Relaxed structures from a DFT study of interstitial H near the interface of Hf0.5Zr0.5O2/SiO2 on Si(001)

They can include metastable forms and reference structures, such as a clean host or a free molecule. Learned potentials proposed many of the starting structures, and made any amorphous part.

A periodic cell (H5Hf17O130Si122Zr16, charge -1), relaxed in r2SCAN:
290
Lattice="10.8885 0 0 0 10.8885 0 1.0861 -0.355 38.0228" pbc="T T T"
O 2.883 2.715 0.192
O 8.341 8.092 0.219
Si 4.055 3.848 0.293
Si 9.48 9.252 0.264
Si 1.632 1.701 0.446
Si 2.03 7.042 0.369
Si 4.137 9.381 0.43
Si 7.232 6.93 0.457
Si 7.528 1.773 0.552
Si 9.207 3.553 0.602
Si 0.265 8.133 1.542
Si 2.864 0.034 1.643
Si 8.503 0.004 1.715
Si 5.702 2.768 1.653
Si 3.046 5.454 1.724
Si 5.667 8.16 1.726
Si 8.331 5.359 1.794
Si 0.124 2.742 1.86
Si 4.304 1.369 2.989
Si 9.805 6.777 2.994
Si 1.552 9.511 3.008
Si 7.055 9.549 3.041
Si 1.58 4.144 3.073
Si 4.365 6.791 3.128
Si 9.8 1.278 3.2
Si 6.95 4.087 3.163
Si 5.655 0.006 4.388
Si 2.95 2.727 4.382
Si 8.369 2.69 4.449
Si 0.233 5.475 4.444
Si 8.426 8.149 4.369
Si 2.935 8.172 4.394
Si 5.665 5.452 4.537
Si 0.276 10.82 4.499
Si 7.003 1.344 5.791
Si 1.626 1.358 5.794
Si 4.271 4.068 5.81
Si 9.753 4.077 5.783
Si 1.588 6.828 5.79
Si 7.078 6.821 5.809
Si 4.306 9.528 5.771
Si 9.754 9.481 5.802
Si 8.383 -0.02 7.125
Si 0.234 2.713 7.141
Si 5.655 2.713 7.146
Si 2.929 5.456 7.146
Si 5.682 8.175 7.146
Si 2.97 0.004 7.168
Si 8.411 5.435 7.171
Si 0.225 8.143 7.172
Si 9.736 1.346 8.488
Si 4.331 1.366 8.536
Si 1.579 4.1 8.506
Si 7.017 4.068 8.508
Si 4.312 6.795 8.504
Si 9.762 6.793 8.549
Si 1.587 9.515 8.509
Si 7.045 9.532 8.517
Si 11.075 -0.035 9.844
Si 5.71 0.012 9.883
Si 8.365 2.693 9.865
Si 2.971 2.77 9.854
Si 5.665 5.431 9.875
Si 11.114 5.428 9.9
Si 2.967 8.166 9.869
Si 8.385 8.162 9.894
Si 1.577 1.367 11.094
Si 9.698 4.069 11.215
Si 1.601 6.807 11.234
Si 7.005 6.801 11.241
Si 4.368 9.524 11.214
Si 7.043 1.347 11.303
Si 4.334 4.092 11.291
Si 9.723 9.524 11.284
Si 2.981 0.072 12.424
Si 11.075 2.642 12.456
Si 8.351 5.444 12.598
Si 2.98 5.503 12.624
Si 5.693 8.17 12.648
Si 11.126 8.16 12.598
Si 8.345 -0.051 12.715
Si 5.694 2.717 12.68
Si 1.545 4.03 13.733
Si 1.681 9.595 13.771
Si 4.294 1.301 13.954
Si 9.796 1.313 13.954
Si 9.746 6.802 13.952
Si 7.023 4.109 14.06
Si 4.266 6.911 14.068
Si 7.014 9.47 14.173
Si 2.639 2.508 15.092
Si 10.953 5.172 15.096
Si 0.569 0.171 15.191
Si 8.739 2.954 15.223
Si 5.856 5.759 15.341
Si 3.291 8.765 15.251
Si 5.11 10.39 15.264
Si 8.254 7.837 15.479
O 1.581 1.379 15.625
O 9.86 4.071 15.697
O 7.073 6.754 15.786
H 0.86 5.804 16.172
O 3.066 3.318 16.431
O 8.192 2.181 16.552
O 11.215 10.241 16.592
H 5.389 -0.065 16.663
O 5.099 5.423 16.742
O 2.505 8.65 16.716
O 8.929 8.107 16.955
Si 1.3 9.36 17.573
O 6.49 3.584 17.879
Si 7.86 2.734 18.043
Si 2.591 3.377 17.982
O 10.03 5.919 17.983
O 1.069 3.984 18.079
Si 5.314 4.662 18.149
Si 9.792 7.509 18.21
O 11.238 8.237 18.241
O 9.231 3.484 18.523
O 2.663 1.896 18.595
O 3.83 4.205 18.655
Si 10.507 4.51 18.661
O 1.979 10.261 18.726
O 7.419 1.541 19.008
O 5.937 5.591 19.313
Si 2.068 0.761 19.572
O 9.001 7.757 19.625
O 11.449 1.26 19.927
O 6.636 10.108 20.006
O 10.749 4.784 20.221
Si 7.511 0.575 20.294
O 9.109 0.281 20.445
Si 6.387 5.236 20.837
O 2.939 0.597 20.911
Si 10.369 1.043 21.089
O 7.838 4.584 21.079
Si 9.212 8.036 21.221
Hf 5.993 8.843 21.362
O 5.297 4.191 21.471
O 6.383 6.718 21.511
O 10.415 8.983 21.523
O 7.072 1.241 21.684
O 3.269 5.773 21.694
O 10.026 2.44 21.904
Zr 9.738 4.498 21.851
O 4.134 8.259 21.886
O 7.884 8.637 22.049
O 9.347 6.639 22.085
O 2.869 3.155 22.194
Si 3.901 4.382 22.236
O 1.547 7.686 22.184
O 10.99 0.295 22.387
Si 3.022 7.2 22.402
O 5.374 10.326 22.609
Hf 3.167 1.066 22.834
Zr 0.681 9.234 23.148
O 11.319 4.812 23.176
O 2.565 9.984 23.307
Zr 7.611 6.693 23.376
Hf 6.574 0.888 23.587
O 4.905 1.995 23.617
O 1.594 1.83 23.768
O 6.475 5.066 23.825
O 3.841 4.62 23.89
Hf 10.433 1.559 24.007
O 8.412 1.99 24.03
O 8.872 4.9 23.953
O 3.355 7.223 24.07
O 5.884 7.667 24.055
Hf 1.853 3.84 24.229
Zr 4.424 9.234 24.172
O 11.488 7.839 24.715
Zr 10.439 6.032 24.809
O 8.751 7.487 24.845
O 10.626 10.64 24.8
O 6.25 10.18 24.919
Zr 7.51 3.646 25.049
Hf 5.044 5.967 25.008
O 3.715 0.36 25.084
O 10.993 3.097 25.304
O 1.412 5.486 25.512
O 6.577 1.707 25.584
Zr 4.543 2.249 25.818
O 5.589 4.066 25.925
O 2.695 3.04 25.977
Hf 2.16 7.327 26.077
O 3.707 8.784 26.073
O 6.718 6.299 26.337
O 3.791 6.069 26.552
O 8.624 9.746 26.597
O 9.794 6.003 26.672
Zr 6.825 -0.241 26.817
O 1.446 0.796 26.925
O 7.983 3.766 26.946
Hf 8.322 7.583 26.868
O 1.26 9.123 26.924
Hf 10.522 10.446 26.857
Zr 3.014 10.488 26.963
O 9.909 1.472 27.1
Hf 0.909 2.737 27.234
O 4.689 0.884 27.396
O 6.495 8.815 27.62
Zr 6.487 4.945 27.927
O 1.903 6.873 28.103
O 9.955 7.914 28.139
O 7.25 1.153 28.231
O 10.365 3.922 28.217
Hf 8.85 2.513 28.449
O 4.882 3.645 28.398
O 2.184 3.791 28.441
Zr 3.364 5.45 28.557
O 8.022 6.176 28.596
Hf 9.95 5.833 28.896
O 5.222 6.421 28.904
O 2.807 9.686 28.917
O 10.599 10.33 28.934
Zr 0.83 8.512 29.057
Zr 5.555 1.884 29.286
O 0.855 1.887 29.433
O 7.252 3.476 29.451
Hf 5.75 8.353 29.459
O 5.38 10.525 29.717
O 3.661 1.537 29.967
O 11.091 6.95 30.23
O 9.185 1.835 30.317
Hf 2.236 3.017 30.367
O 7.382 8.233 30.417
O 3.036 5.105 30.46
Hf 3.565 10.395 30.585
Zr 10.845 0.512 30.666
O 9.533 4.636 30.702
O 0.993 9.425 30.948
O 4.45 8.535 30.995
O 5.779 2.55 31.322
Zr 7.904 3.296 31.453
O 0.946 3.971 31.636
O 1.907 0.955 31.723
Si 7.737 8.488 31.974
O 6.958 4.949 32.088
O 3.4 3.372 32.214
Si 10.341 4.776 32.192
Hf 11.219 7.956 32.245
O 9.244 8.058 32.21
O 2.452 7.303 32.3
O 7.421 10.033 32.328
O 9.856 0.137 32.388
Zr 2.452 5.253 32.524
Si 4.778 2.645 32.607
O 7.773 1.771 32.727
O 3.186 9.889 32.749
H 9.177 5.516 32.783
O 11.349 5.97 32.789
O 6.603 7.637 32.842
Si 8.367 0.3 32.99
O 4.254 1.151 33.003
Hf 4.086 8.008 33.046
Si 2.736 0.522 33.079
O 4.769 6.049 33.079
O 9.967 3.403 33.16
Si 6.41 5.993 33.159
O 5.407 3.355 33.94
O 11.246 8.776 34.052
O 1.948 0.764 34.436
O 2.494 5.237 34.511
O 8.207 0.069 34.611
O 7.227 5.82 34.566
Si 10.052 3.377 34.794
O 3.42 7.687 34.916
O 11.562 2.862 35.27
O 9.687 4.86 35.346
O 9.311 7.44 35.307
O 8.854 2.471 35.386
Si 10.79 8.142 35.449
O 3.51 2.528 35.477
Si 5.123 2.826 35.464
Si 8.55 6.019 35.499
Si 2.482 6.49 35.519
Si 7.824 1.246 35.644
O 6.222 1.617 35.624
Si 1.991 1.925 35.572
O 11.863 7.003 35.853
O 5.446 3.827 36.723
O 10.807 9.227 36.7
O 1.92 1.201 37.031
O 2.919 5.907 36.986
O 7.934 5.967 37.02
O 8.15 0.751 37.149
H 5.865 9.61 37.246
H 10.79 3.656 37.316
O 4.128 7.903 37.988

A periodic cell (H5Hf17O130Si122Zr16, charge -1), relaxed in r2SCAN:
290
Lattice="10.8885 0 0 0 10.8885 0 1.0861 -0.355 38.0228" pbc="T T T"
O 3.172 8.24 -0.003
O 8.417 8.031 0.22
O 2.918 2.635 0.253
Si 9.437 3.59 0.271
Si 4.108 3.752 0.317
Si 9.522 9.227 0.297
Si 2.111 7.066 0.411
Si 7.801 1.83 0.541
Si 4.269 9.338 0.526
Si 1.799 1.492 0.638
Si 7.295 6.899 0.565
Si 5.837 2.693 1.59
Si 0.343 8.131 1.574
Si 8.491 5.23 1.698
Si 3.111 5.406 1.706
Si 8.581 -0.016 1.752
Si 0.152 2.691 1.767
Si 5.768 8.123 1.843
Si 3.05 10.828 1.84
Si 1.638 4.059 3.026
Si 9.872 6.712 2.968
Si 4.479 1.352 3.051
Si 7.065 4.045 3.103
Si 1.634 9.446 3.093
Si 7.156 9.534 3.102
Si 9.912 1.25 3.199
Si 4.424 6.723 3.156
Si 8.455 2.649 4.426
Si 3.042 2.696 4.375
Si 0.316 5.414 4.416
Si 3.009 8.095 4.445
Si 8.522 8.095 4.378
Si 5.774 -0.022 4.459
Si 5.759 5.379 4.516
Si 0.356 10.79 4.532
Si 1.72 1.327 5.801
Si 7.116 1.325 5.824
Si 4.355 4.029 5.814
Si 9.83 4.035 5.77
Si 1.652 6.754 5.808
Si 7.151 6.77 5.799
Si 9.838 9.434 5.817
Si 4.386 9.485 5.791
Si 8.474 -0.061 7.145
Si 0.313 2.679 7.138
Si 3.049 -0.034 7.179
Si 5.734 2.678 7.156
Si 3.009 5.405 7.159
Si 8.487 5.392 7.166
Si 0.301 8.092 7.182
Si 5.764 8.127 7.151
Si 4.407 1.331 8.543
Si 9.821 1.313 8.497
Si 7.09 4.036 8.512
Si 1.651 4.059 8.514
Si 4.385 6.759 8.51
Si 1.66 9.476 8.513
Si 7.119 9.495 8.522
Si 9.827 6.753 8.553
Si 11.151 -0.072 9.853
Si 5.781 -0.024 9.886
Si 3.04 2.731 9.861
Si 8.435 2.658 9.866
Si 0.292 5.391 9.902
Si 5.736 5.397 9.881
Si 3.037 8.133 9.873
Si 8.454 8.127 9.898
Si 1.645 1.332 11.104
Si 9.76 4.039 11.216
Si 1.663 6.777 11.233
Si 7.067 6.774 11.244
Si 4.43 9.499 11.215
Si 7.109 1.317 11.305
Si 4.399 4.061 11.294
Si 9.789 9.492 11.288
Si 3.048 0.043 12.436
Si 11.132 2.612 12.455
Si 8.414 5.419 12.597
Si 3.04 5.474 12.623
Si 5.75 8.146 12.643
Si 11.189 8.129 12.602
Si 8.407 -0.079 12.716
Si 5.757 2.686 12.682
Si 1.595 4.005 13.728
Si 1.736 9.57 13.778
Si 4.354 1.28 13.966
Si 9.847 1.293 13.957
Si 9.8 6.778 13.957
Si 7.078 4.091 14.057
Si 4.315 6.897 14.06
Si 7.063 9.448 14.167
Si 2.685 2.485 15.086
Si 11.007 5.147 15.096
Si 0.62 0.154 15.185
Si 8.791 2.942 15.219
Si 5.903 5.748 15.323
Si 3.341 8.746 15.262
Si 5.164 10.365 15.274
Si 8.293 7.819 15.466
O 1.638 1.353 15.638
O 9.918 4.047 15.717
O 7.123 6.729 15.803
H 0.913 5.774 16.176
O 3.087 3.316 16.428
O 8.223 2.184 16.556
O 11.252 10.226 16.592
H 5.452 -0.101 16.676
O 5.112 5.423 16.717
O 2.553 8.64 16.738
O 8.959 8.119 16.948
Si 1.333 9.347 17.57
O 6.514 3.613 17.879
Si 7.875 2.751 18.03
Si 2.607 3.381 17.969
O 10.043 5.924 17.975
O 1.086 3.986 18.096
Si 5.319 4.675 18.123
Si 9.815 7.518 18.195
O 11.267 8.232 18.253
O 9.241 3.492 18.546
O 2.676 1.902 18.592
O 3.844 4.21 18.648
Si 10.52 4.519 18.648
O 1.988 10.258 18.74
O 7.411 1.568 19.003
O 5.919 5.618 19.296
Si 2.059 0.772 19.552
O 9.014 7.764 19.615
O 11.435 1.28 19.895
O 6.609 10.142 19.997
O 10.742 4.811 20.216
Si 7.495 0.602 20.28
O 9.091 0.301 20.443
Si 6.337 5.268 20.82
O 2.911 0.628 20.912
Si 10.357 1.074 21.057
O 7.793 4.637 21.099
Si 9.187 8.061 21.205
Hf 5.951 8.878 21.338
O 5.252 4.225 21.464
O 6.313 6.748 21.503
O 10.363 9.033 21.54
O 7.055 1.268 21.674
O 3.229 5.82 21.701
Zr 9.704 4.534 21.816
O 9.996 2.469 21.878
O 4.09 8.309 21.902
O 7.839 8.647 22.014
O 9.328 6.673 22.09
O 2.819 3.202 22.187
Si 3.858 4.423 22.228
O 1.501 7.729 22.19
O 10.998 0.348 22.36
Si 2.978 7.246 22.404
O 5.353 10.358 22.599
Hf 3.118 1.111 22.818
Zr 11.531 9.293 23.138
O 11.268 4.855 23.163
Zr 7.555 6.714 23.337
O 2.533 10.03 23.313
Hf 6.542 0.932 23.566
O 4.867 2.033 23.597
O 1.555 1.882 23.768
O 6.418 5.095 23.835
O 3.799 4.651 23.888
O 8.821 4.947 23.944
Hf 10.392 1.618 23.963
O 8.37 2.052 24.016
O 5.835 7.699 24.047
O 3.305 7.264 24.078
Hf 1.804 3.891 24.217
Zr 4.393 9.277 24.161
O 11.436 7.908 24.714
O 10.559 -0.188 24.769
Zr 10.39 6.103 24.758
O 8.681 7.549 24.801
O 6.207 10.231 24.912
Zr 7.476 3.699 25.045
Hf 4.989 6.012 25.007
O 3.679 0.413 25.085
O 10.94 3.139 25.288
O 1.349 5.547 25.496
O 6.54 1.759 25.575
Zr 4.493 2.299 25.776
O 2.651 3.089 25.96
O 5.546 4.112 25.951
Hf 2.112 7.386 26.06
O 3.664 8.839 26.075
O 6.643 6.368 26.326
O 3.729 6.106 26.558
O 9.719 6.069 26.619
O 8.561 9.831 26.564
Zr 6.772 -0.157 26.802
Hf 8.241 7.671 26.809
Hf 10.47 10.509 26.822
O 1.392 0.852 26.864
O 1.224 9.193 26.91
O 7.94 3.839 26.952
Zr 2.961 10.549 26.956
O 9.861 1.536 27.116
Hf 0.864 2.792 27.211
O 4.655 0.963 27.392
O 6.437 8.886 27.599
Zr 6.427 5.012 27.912
O 1.856 6.954 28.098
O 9.908 8.009 28.055
O 7.22 1.218 28.246
O 10.333 4.005 28.221
O 4.823 3.733 28.448
O 2.163 3.864 28.391
Hf 8.812 2.603 28.453
O 7.95 6.28 28.545
Zr 3.302 5.546 28.576
Hf 9.882 5.948 28.785
O 5.155 6.484 28.907
O 2.715 9.819 28.941
O 10.55 10.402 28.901
Zr 11.661 8.59 29.038
Zr 5.528 1.966 29.257
O 0.862 1.931 29.354
Hf 5.684 8.424 29.432
O 7.194 3.54 29.453
O 5.346 10.564 29.726
O 3.638 1.586 29.949
O 10.999 7.01 30.165
O 9.208 1.999 30.339
Hf 2.258 3.037 30.271
O 7.298 8.269 30.404
O 2.894 5.136 30.483
Zr 10.82 0.564 30.622
O 9.379 4.857 30.645
Hf 3.548 10.461 30.61
O 4.312 8.55 30.937
O 11.737 9.434 30.946
O 5.717 2.63 31.322
Zr 7.787 3.311 31.494
O 11.744 3.825 31.552
O 1.809 0.97 31.73
Si 10.4 4.668 31.87
Si 7.59 8.461 31.982
O 9.763 0.057 32.232
O 3.332 3.388 32.238
O 6.959 5.004 32.239
Hf 11.047 7.972 32.217
O 2.259 7.253 32.329
O 9.053 7.911 32.263
O 7.317 10.003 32.36
Si 4.705 2.624 32.607
Zr 2.337 5.215 32.572
O 7.726 1.711 32.683
O 11.065 5.909 32.658
O 3.044 9.877 32.733
O 4.188 1.085 32.787
O 6.361 7.665 32.775
O 9.457 3.787 32.908
Si 8.332 0.243 32.952
O 4.585 6.015 33.008
Hf 3.931 8.013 32.99
Si 2.652 0.529 33.079
Si 6.218 6.039 33.197
O 5.337 3.232 33.975
O 11.075 8.752 34.025
O 11.464 3.677 34.423
O 2.041 0.846 34.509
Si 9.866 3.657 34.543
O 2.469 5.329 34.544
O 8.399 -0.048 34.556
O 6.893 6.057 34.676
H 1.154 4.276 34.926
O 3.331 7.786 34.881
O 9.401 2.249 35.085
O 9.153 4.872 35.277
O 9.16 7.479 35.345
Si 5.474 2.607 35.498
Si 10.662 8.147 35.464
Si 8.317 1.174 35.607
O 4.284 1.522 35.606
O 6.857 1.831 35.571
Si 8.237 6.167 35.599
Si 2.426 6.603 35.55
O 11.746 6.974 35.763
Si 2.683 1.498 35.881
H 2.184 2.852 36.069
O 5.442 3.691 36.71
O 10.79 9.207 36.707
O 2.889 6.035 36.986
O 8.616 0.715 37.1
O 7.744 6.098 37.133
O 2.368 0.58 37.176
H 5.998 9.617 37.364

A periodic cell (H5Hf17O130Si122Zr16, charge -1), relaxed in r2SCAN:
290
Lattice="10.8885 0 0 0 10.8885 0 1.0861 -0.355 38.0228" pbc="T T T"
O 8.539 8.004 0.209
O 3.223 2.529 0.258
Si 4.287 3.767 0.323
Si 9.613 9.228 0.286
Si 7.836 1.817 0.392
Si 2.167 7.046 0.362
Si 4.408 9.23 0.472
Si 2.128 1.354 0.601
Si 7.468 6.822 0.586
Si 0.417 2.61 1.64
Si 6.04 2.792 1.627
Si 0.448 8.15 1.563
Si 8.633 0.007 1.663
Si 8.728 5.158 1.654
Si 3.209 5.411 1.664
Si 5.907 8.06 1.812
Si 3.293 10.737 1.865
Si 9.95 6.738 2.944
Si 4.644 1.381 3.027
Si 1.74 4.076 2.97
Si 9.983 1.307 3.084
Si 7.239 4.143 3.117
Si 4.509 6.731 3.132
Si 1.744 9.464 3.073
Si 7.232 9.555 3.059
Si 3.15 2.713 4.325
Si 8.623 8.143 4.346
Si 0.435 -0.037 4.45
Si 8.569 2.687 4.404
Si 0.406 5.434 4.372
Si 3.101 8.108 4.431
Si 5.888 0.002 4.452
Si 5.856 5.415 4.504
Si 7.238 1.345 5.804
Si 1.809 1.356 5.752
Si 4.454 4.046 5.782
Si 9.939 4.061 5.752
Si 1.749 6.756 5.782
Si 7.245 6.818 5.774
Si 4.48 9.507 5.768
Si 9.937 9.487 5.773
Si 3.127 -0.014 7.143
Si 8.581 -0.036 7.134
Si 0.414 2.701 7.117
Si 5.83 2.693 7.125
Si 3.106 5.416 7.138
Si 8.575 5.42 7.133
Si 0.391 8.119 7.136
Si 5.855 8.156 7.137
Si 9.916 1.341 8.484
Si 4.487 1.353 8.51
Si 1.742 4.08 8.498
Si 7.174 4.063 8.485
Si 4.471 6.781 8.49
Si 9.91 6.785 8.519
Si 1.741 9.496 8.484
Si 7.208 9.523 8.504
Si 0.345 -0.056 9.837
Si 3.123 2.747 9.844
Si 8.514 2.683 9.844
Si 5.856 -0.002 9.862
Si 0.37 5.417 9.874
Si 5.816 5.415 9.863
Si 8.533 8.146 9.879
Si 3.114 8.152 9.852
Si 1.723 1.351 11.091
Si 9.834 4.067 11.195
Si 1.734 6.796 11.214
Si 7.142 6.793 11.228
Si 4.503 9.521 11.194
Si 7.179 1.34 11.283
Si 4.474 4.079 11.279
Si 9.863 9.51 11.272
Si 3.12 0.06 12.426
Si 11.198 2.631 12.436
Si 8.483 5.436 12.586
Si 3.104 5.487 12.607
Si 0.366 8.139 12.589
Si 5.814 8.161 12.625
Si 8.47 -0.063 12.695
Si 5.824 2.701 12.67
Si 1.654 4.023 13.719
Si 1.799 9.584 13.759
Si 9.902 1.314 13.939
Si 4.418 1.3 13.963
Si 7.14 4.109 14.044
Si 9.861 6.794 13.954
Si 4.372 6.917 14.045
Si 7.12 9.465 14.15
Si 2.733 2.495 15.08
Si 11.06 5.156 15.095
Si 0.669 0.16 15.161
Si 8.841 2.953 15.216
Si 5.952 5.761 15.311
Si 3.392 8.763 15.257
Si 5.222 10.379 15.266
Si 8.339 7.834 15.456
O 1.691 1.352 15.619
O 9.973 4.053 15.716
O 7.169 6.743 15.793
H 0.963 5.777 16.182
O 3.098 3.318 16.436
O 8.257 2.193 16.548
O 11.287 10.229 16.563
H 5.52 -0.092 16.668
O 5.151 5.429 16.701
O 2.591 8.655 16.729
O 8.99 8.139 16.945
Si 1.361 9.357 17.554
O 6.513 3.595 17.863
Si 7.884 2.748 18.021
Si 2.61 3.392 17.974
O 10.061 5.939 17.976
O 1.091 4 18.107
Si 5.332 4.673 18.107
Si 9.839 7.532 18.194
O 11.293 8.244 18.244
O 9.238 3.508 18.543
O 2.666 1.922 18.619
O 3.853 4.226 18.636
Si 10.521 4.53 18.652
O 2.001 10.274 18.728
O 7.426 1.566 19
O 5.931 5.603 19.289
Si 2.045 0.778 19.559
O 9.03 7.774 19.611
O 11.411 1.263 19.899
O 6.578 10.151 20.001
O 10.723 4.812 20.226
Si 7.47 0.607 20.288
O 9.062 0.294 20.474
Si 6.304 5.259 20.825
O 2.885 0.626 20.925
Si 10.336 1.067 21.068
O 7.757 4.631 21.127
Si 9.161 8.057 21.209
Hf 5.913 8.878 21.334
O 5.206 4.224 21.461
O 6.266 6.741 21.504
O 10.321 9.038 21.57
O 7.01 1.274 21.678
O 3.184 5.817 21.701
Zr 9.677 4.53 21.82
O 9.97 2.464 21.886
O 4.054 8.305 21.909
O 7.8 8.633 22.002
O 9.295 6.668 22.091
O 2.774 3.198 22.192
Si 3.812 4.42 22.229
O 1.464 7.732 22.195
O 10.984 0.35 22.373
Si 2.939 7.243 22.408
O 5.33 10.344 22.608
Hf 3.071 1.113 22.833
O 11.227 4.851 23.178
Zr 11.497 9.289 23.155
Zr 7.512 6.701 23.332
O 2.501 10.027 23.326
Hf 6.496 0.928 23.574
O 4.82 2.021 23.613
O 1.513 1.886 23.788
O 6.374 5.09 23.843
O 3.753 4.65 23.889
O 8.777 4.937 23.948
Hf 10.349 1.613 23.974
O 8.325 2.042 24.026
O 3.261 7.258 24.083
O 5.794 7.69 24.055
Hf 1.764 3.89 24.234
Zr 4.354 9.267 24.168
O 11.389 7.896 24.723
O 10.512 -0.191 24.784
Zr 10.338 6.093 24.772
O 8.626 7.533 24.81
O 6.149 10.227 24.929
Hf 4.941 6.007 25.012
O 3.622 0.414 25.111
Zr 7.428 3.689 25.053
O 10.888 3.132 25.303
O 1.296 5.537 25.514
O 6.49 1.75 25.591
Zr 4.445 2.287 25.812
O 2.602 3.084 25.975
O 5.497 4.107 25.95
Hf 2.06 7.375 26.074
O 3.609 8.83 26.082
O 6.583 6.362 26.34
O 3.675 6.094 26.564
O 9.661 6.055 26.632
O 8.503 9.816 26.576
Zr 6.713 -0.172 26.823
Hf 8.182 7.656 26.82
Hf 10.411 10.496 26.84
O 1.333 0.841 26.893
O 1.162 9.18 26.923
O 7.882 3.827 26.962
Zr 2.902 10.535 26.966
O 9.8 1.523 27.133
Hf 0.8 2.778 27.223
O 4.597 0.937 27.418
O 6.377 8.874 27.623
Zr 6.358 4.992 27.912
O 1.791 6.933 28.109
O 9.845 7.994 28.069
O 10.272 3.987 28.237
O 7.151 1.202 28.27
O 4.759 3.688 28.425
O 2.103 3.817 28.411
Hf 8.746 2.583 28.47
Zr 3.228 5.511 28.577
O 7.888 6.259 28.557
Hf 9.818 5.929 28.797
O 5.086 6.445 28.921
O 10.483 10.39 28.922
O 2.638 9.793 28.954
Zr 11.591 8.575 29.056
Zr 5.451 1.943 29.283
O 11.674 1.912 29.404
O 7.118 3.534 29.461
Hf 5.612 8.391 29.452
O 5.27 10.539 29.756
O 3.564 1.561 29.984
O 10.927 6.994 30.18
O 9.135 1.982 30.347
Hf 2.184 3.012 30.313
O 7.221 8.24 30.435
O 2.794 5.103 30.477
Hf 3.466 10.423 30.622
Zr 10.744 0.55 30.656
O 9.33 4.822 30.665
O 4.226 8.507 30.937
O 11.651 9.418 30.974
O 5.605 2.66 31.337
Zr 7.685 3.34 31.487
O 11.676 3.755 31.668
O 1.762 0.941 31.776
Si 10.325 4.62 31.911
Si 7.513 8.446 32.011
Hf 10.973 7.933 32.231
O 9.686 0.1 32.294
O 3.255 3.387 32.256
O 6.899 5.023 32.297
O 2.185 7.242 32.316
O 8.975 7.894 32.297
O 7.255 9.992 32.378
O 7.585 1.713 32.61
Zr 2.274 5.211 32.593
Si 4.63 2.648 32.655
O 10.99 5.871 32.676
O 3.041 9.874 32.747
O 6.27 7.667 32.805
Si 8.224 0.28 32.947
O 9.35 3.746 32.926
O 4.116 1.127 32.952
Hf 3.846 7.989 33.022
Si 2.598 0.505 33.134
O 4.513 5.993 33.072
Si 6.149 6.047 33.262
O 5.291 3.284 33.999
O 11.041 8.735 34.027
O 2.224 5.236 34.538
O 8.216 0.126 34.564
O 1.914 0.685 34.556
Si 9.497 3.654 34.608
O 6.831 6.123 34.739
H 10.87 3.219 34.792
O 3.172 7.687 34.865
O 9.236 5.134 35.122
O 8.377 2.679 35.204
O 9.044 7.667 35.401
Si 5.099 2.702 35.538
Si 10.604 8.194 35.485
Si 7.715 1.245 35.612
O 6.092 1.409 35.609
O 3.519 2.363 35.623
Si 8.211 6.285 35.611
Si 2.256 6.51 35.55
O 11.61 6.962 35.822
Si 2.261 1.391 36.001
O 11.822 2.081 36.557
O 5.557 3.734 36.713
O 10.828 9.274 36.703
O 2.822 5.997 36.974
O 2.788 0.365 37.145
O 8.229 0.81 37.057
H 10.665 4.051 37.167
O 7.837 6.068 37.164
H 6.11 9.534 37.313
Si 10.941 2.777 37.868
O 4.348 7.829 37.95
